Relaxed point defects in Bi7Ta3O18 (P1)

Each is one defect in a periodic cell, named by the atoms that it adds and removes. Nearby atoms may have rearranged, and its site needn't be the most stable one. Unless it was free, the lattice is the bulk crystal's, which may come from another functional.

One interstitial O atom (Bi28O73Ta12, charge -2), loosely relaxed in r2SCAN:
113
Lattice="-6.6454 -7.6149 0.0366 -6.665 7.6111 0.0318 1.1453 3.7917 -16.2097" pbc="T T T"
Bi -2.247 1.919 -16.076
Bi -5.462 3.765 -16.15
Bi -2.334 5.695 -15.952
Bi -9.085 1.93 -15.94
Bi -9.041 5.686 -15.908
O -4.479 -1.582 -15.169
O -7.352 -0.028 -15.161
O -4.512 5.947 -15.219
O -4.503 9.193 -15.195
O -4.649 1.56 -15.142
O -7.288 7.689 -15.14
O -1.237 3.74 -15.039
O -7.911 3.796 -15.022
O -2.421 5.971 -13.688
O -9.076 1.6 -13.632
O -4.109 3.761 -13.619
O -9.065 5.976 -13.621
O -2.462 1.554 -13.503
O -10.745 3.774 -13.542
Ta -4.456 1.857 -13.164
Ta -4.448 -1.947 -13.138
Bi -7.563 0.014 -13.097
Ta -11.115 1.887 -13.11
Ta -4.433 5.663 -13.12
Bi -7.603 7.612 -13.095
Bi -1.335 3.768 -12.96
O -6.315 -2.317 -12.898
O -4.896 -0.039 -12.873
O -6.366 2.217 -12.91
Bi -7.97 3.781 -12.921
O -6.306 5.296 -12.906
O -4.83 7.576 -12.935
O -6.344 9.835 -12.931
O -3.74 -2.15 -11.366
O -3.735 5.42 -11.386
O -10.495 2.096 -11.311
O -3.919 2.135 -11.294
O -9.475 -0.019 -9.789
O -2.835 -0.013 -9.774
O -7.976 -2.308 -9.66
O -8.013 2.298 -9.694
O -1.367 2.302 -9.711
Bi -6.256 -3.761 -9.648
Bi -6.278 3.854 -9.637
O -7.997 5.314 -9.614
Ta -3.229 -1.906 -9.457
Bi -6.689 -0.054 -9.501
Ta -9.845 1.873 -9.465
Ta -3.208 1.888 -9.514
Ta -3.225 5.709 -9.453
Bi -6.701 7.573 -9.465
O -5.233 5.985 -9.196
O -5.237 -1.646 -9.147
O -10.29 3.783 -9.071
O -3.64 3.801 -9.071
O -11.876 1.547 -8.959
O -5.23 1.538 -8.977
O -6.371 -3.88 -7.561
O -6.406 3.725 -7.551
O -9.671 -1.579 -7.493
O -3.079 -1.62 -7.48
O -9.719 1.563 -7.474
O -3.118 1.605 -7.475
O -6.931 0.025 -7.422
O -6.935 7.639 -7.383
Bi -5.284 1.809 -6.68
Bi -2.035 3.739 -6.713
Bi -12.061 1.818 -6.597
Bi -8.684 3.773 -6.647
Bi -5.43 -2.075 -6.174
Bi -8.813 -0.029 -6.163
Bi -5.451 5.566 -6.203
Bi -2.145 -0.181 -6.086
O -10.769 3.741 -5.682
O -4.034 3.75 -5.679
O -4.483 -0.051 -5.489
O -11.07 -0.072 -5.405
O -0.964 2.285 -5.412
O -7.681 5.393 -5.418
O -7.765 -2.248 -5.346
O -7.852 2.274 -5.257
O -5.609 5.29 -4.006
O -5.591 -2.269 -3.861
O -2.769 -1.47 -3.808
O -7.196 -0.002 -3.77
O -7.122 7.613 -3.82
O -5.549 -5.4 -3.58
O -5.591 2.178 -3.583
O -2.805 1.543 -3.434
Ta -0.868 1.9 -3.429
Bi -4.089 3.729 -3.356
Bi -4.014 -3.885 -3.338
Ta -7.584 -1.911 -3.323
Bi -4.395 -0.018 -3.295
Ta -7.567 1.876 -3.331
Bi -11.167 -0.045 -3.176
Ta -7.572 5.751 -3.2
O -9.451 -1.541 -3.148
O -9.476 1.556 -3.086
O -7.854 -3.816 -2.926
O -7.808 3.84 -2.89
O -6.147 6.046 -1.775
O -7.274 -6.082 -1.468
O -7.058 -1.594 -1.472
O -1.838 -1.415 -1.397
O -7.211 1.592 -1.367
O -4.451 -3.744 -1.091
O -4.402 3.689 -0.963
O -4.543 -0.005 -0.631
O -11.164 0.094 -0.51
Bi -6.578 3.724 -0.372
Bi -6.583 -3.814 -0.316
Bi -6.809 7.405 -0.212

One interstitial O atom (Bi28O73Ta12), loosely relaxed in r2SCAN:
113
Lattice="-6.6454 -7.6149 0.0366 -6.665 7.6111 0.0318 1.1453 3.7917 -16.2097" pbc="T T T"
Bi -9.077 1.884 -15.964
Bi -2.425 1.888 -15.968
Bi -2.381 5.679 -15.972
Bi -9.029 5.689 -15.926
O -4.51 -1.656 -15.24
O -7.359 -0.024 -15.211
O -4.508 1.586 -15.239
O -4.541 5.963 -15.234
O -7.384 7.649 -15.187
O -4.513 9.204 -15.237
O -7.961 3.836 -15.067
O -1.289 3.829 -15.13
O -9.108 1.584 -13.662
O -9.082 6.006 -13.666
O -2.444 6.014 -13.727
O -2.466 1.623 -13.627
O -10.751 3.787 -13.587
O -4.114 3.791 -13.623
Bi -7.584 0.014 -13.154
Ta -11.117 1.894 -13.156
Ta -4.516 1.906 -13.172
Ta -4.429 -1.919 -13.142
O -6.406 2.239 -13.127
Ta -4.45 5.691 -13.148
Bi -7.591 7.673 -13.122
O -6.361 9.859 -13.08
O -4.88 -0.022 -12.984
Bi -7.995 3.831 -12.976
Bi -1.319 3.823 -13.011
O -4.891 7.599 -12.952
O -6.301 -2.285 -12.93
O -6.319 5.311 -12.914
O -3.736 -2.147 -11.389
O -3.716 5.48 -11.406
O -10.497 2.106 -11.339
O -4.148 2.1 -11.327
O -1.635 2.251 -10.747
O -9.409 0.005 -9.798
O -2.831 -0.003 -9.816
O -7.907 -2.247 -9.651
O -7.981 2.327 -9.698
Bi -6.234 3.862 -9.656
O -7.957 5.311 -9.661
Bi -6.092 -3.609 -9.627
Ta -3.258 1.883 -9.558
Ta -3.148 -1.875 -9.477
Bi -6.693 -0.014 -9.532
Ta -9.818 1.896 -9.519
Ta -3.169 5.733 -9.491
Bi -6.599 7.562 -9.502
O -1.209 2.195 -9.343
O -5.207 -1.614 -9.18
O -5.176 5.958 -9.17
O -10.305 3.804 -9.11
O -3.522 3.793 -9.148
O -11.79 1.509 -8.962
O -5.19 1.574 -8.986
O -6.322 3.743 -7.558
O -6.268 -3.84 -7.539
O -9.667 -1.578 -7.509
O -3.029 -1.584 -7.539
O -6.895 0.072 -7.457
O -9.704 1.608 -7.48
O -3.099 1.591 -7.5
O -6.858 7.626 -7.426
Bi -11.918 1.829 -6.664
Bi -5.279 1.829 -6.667
Bi -8.645 3.779 -6.676
Bi -1.999 3.779 -6.724
Bi -5.372 -2.055 -6.159
Bi -8.751 -0.038 -6.187
Bi -2.101 -0.02 -6.229
Bi -5.388 5.575 -6.19
O -10.684 3.788 -5.679
O -4.03 3.785 -5.73
O -7.741 -2.24 -5.377
O -11.01 -0.063 -5.423
O -4.342 -0.058 -5.44
O -1.119 2.27 -5.357
O -7.74 5.37 -5.376
O -7.778 2.283 -5.307
O -5.564 -2.29 -3.881
O -5.57 5.331 -3.895
O -7.149 -0.005 -3.824
O -7.159 7.608 -3.826
O -5.55 -5.419 -3.6
O -5.559 2.19 -3.601
Ta -7.53 1.878 -3.373
Ta -0.875 1.882 -3.415
Bi -4.014 -3.871 -3.316
Ta -7.565 -1.905 -3.341
Bi -4.44 0.039 -3.254
Bi -4.034 3.749 -3.33
Ta -7.569 5.709 -3.344
O -9.423 -1.529 -3.19
O -2.762 -1.53 -3.226
Bi -11.107 0.036 -3.226
O -9.458 1.523 -3.189
O -2.8 1.526 -3.225
O -7.815 -3.81 -2.907
O -7.817 3.803 -2.897
O -7.043 -1.573 -1.503
O -7.04 6.04 -1.505
O -7.21 -6.049 -1.422
O -7.227 1.566 -1.416
O -4.463 -3.756 -1.068
O -4.496 3.873 -1.077
O -11.22 0.011 -0.593
O -4.58 0.008 -0.619
Bi -6.62 -3.833 -0.395
Bi -6.647 3.782 -0.393
Bi -6.651 -7.594 0.026
Bi -6.666 0.009 0.029

One interstitial O atom (Bi28O73Ta12, charge -1, atomic moments summing to 0.9 μB), loosely relaxed in r2SCAN:
113
Lattice="-6.6454 -7.6149 0.0366 -6.665 7.6111 0.0318 1.1453 3.7917 -16.2097" pbc="T T T"
Bi -5.466 3.777 -16.168
Bi -2.294 1.891 -15.984
Bi -2.33 5.681 -15.974
Bi -9.059 1.893 -15.931
Bi -9.019 5.676 -15.927
O -4.493 -1.637 -15.203
O -7.339 -0.013 -15.169
O -4.572 1.557 -15.164
O -4.501 5.943 -15.225
O -4.495 9.194 -15.198
O -7.303 7.678 -15.138
O -7.9 3.799 -15.037
O -1.214 3.756 -15.044
O -2.411 5.974 -13.697
O -9.066 1.592 -13.63
O -2.437 1.569 -13.574
O -10.74 3.772 -13.559
O -4.095 3.763 -13.619
O -9.067 5.989 -13.645
Ta -4.456 1.867 -13.161
Ta -4.429 -1.947 -13.135
Bi -7.558 -0.001 -13.105
Ta -11.106 1.882 -13.113
Ta -4.423 5.664 -13.125
Bi -7.582 7.606 -13.084
Bi -1.312 3.783 -12.961
O -6.302 -2.311 -12.908
O -4.877 -0.039 -12.91
O -6.348 2.224 -12.941
Bi -7.957 3.786 -12.941
O -6.302 5.303 -12.925
O -4.835 7.575 -12.945
O -6.336 9.837 -12.941
O -3.73 -2.154 -11.375
O -3.734 5.432 -11.387
O -10.49 2.096 -11.313
O -3.873 2.111 -11.323
O -9.475 -0.018 -9.777
O -2.829 -0.015 -9.776
O -8.014 2.298 -9.676
O -1.363 2.301 -9.701
Bi -6.264 -3.753 -9.641
O -7.979 -2.301 -9.645
Bi -6.282 3.867 -9.628
O -7.998 5.317 -9.612
Ta -3.232 -1.903 -9.455
Bi -6.693 -0.049 -9.505
Ta -9.847 1.877 -9.471
Ta -3.202 1.887 -9.516
Ta -3.231 5.712 -9.451
Bi -6.707 7.572 -9.483
O -5.238 -1.643 -9.161
O -5.238 5.985 -9.191
O -10.295 3.786 -9.072
O -3.639 3.796 -9.087
O -11.88 1.547 -8.957
O -5.225 1.543 -8.99
O -6.373 -3.878 -7.551
O -9.692 -1.588 -7.485
O -3.082 -1.612 -7.486
O -9.739 1.569 -7.467
O -3.115 1.59 -7.477
O -6.397 3.739 -7.541
O -6.931 0.035 -7.428
O -6.951 7.649 -7.401
Bi -5.299 1.804 -6.691
Bi -2.038 3.755 -6.7
Bi -12.035 1.818 -6.623
Bi -8.694 3.777 -6.645
Bi -5.429 -2.07 -6.169
Bi -8.812 -0.031 -6.164
Bi -5.445 5.556 -6.181
Bi -2.157 -0.124 -6.134
O -10.767 3.747 -5.68
O -4.052 3.761 -5.681
O -4.479 -0.042 -5.49
O -7.77 -2.251 -5.351
O -11.062 -0.063 -5.396
O -1.012 2.28 -5.383
O -7.707 5.385 -5.405
O -7.858 2.267 -5.263
O -5.624 5.288 -3.958
O -5.605 -2.285 -3.865
O -7.192 -0.008 -3.778
O -7.157 7.606 -3.802
O -2.828 -1.528 -3.717
O -5.56 -5.414 -3.553
O -5.6 2.179 -3.574
O -2.824 1.536 -3.369
Ta -0.885 1.891 -3.418
Bi -4.024 -3.86 -3.337
Ta -7.594 -1.914 -3.322
Bi -4.433 -0.011 -3.297
Ta -7.567 1.876 -3.342
Bi -4.076 3.724 -3.347
Ta -7.596 5.73 -3.268
O -9.457 -1.54 -3.16
Bi -11.143 0.012 -3.198
O -9.486 1.526 -3.102
O -7.865 -3.818 -2.913
O -7.837 3.82 -2.901
O -6.317 5.998 -1.693
O -7.06 -1.595 -1.474
O -7.274 -6.072 -1.434
O -1.701 -1.458 -1.412
O -7.227 1.581 -1.371
O -4.43 -3.742 -1.06
O -4.403 3.718 -0.972
O -4.526 -0.015 -0.624
O -11.171 0.07 -0.528
Bi -6.59 3.727 -0.366
Bi -6.581 -3.815 -0.342
Bi -6.721 7.544 -0.089
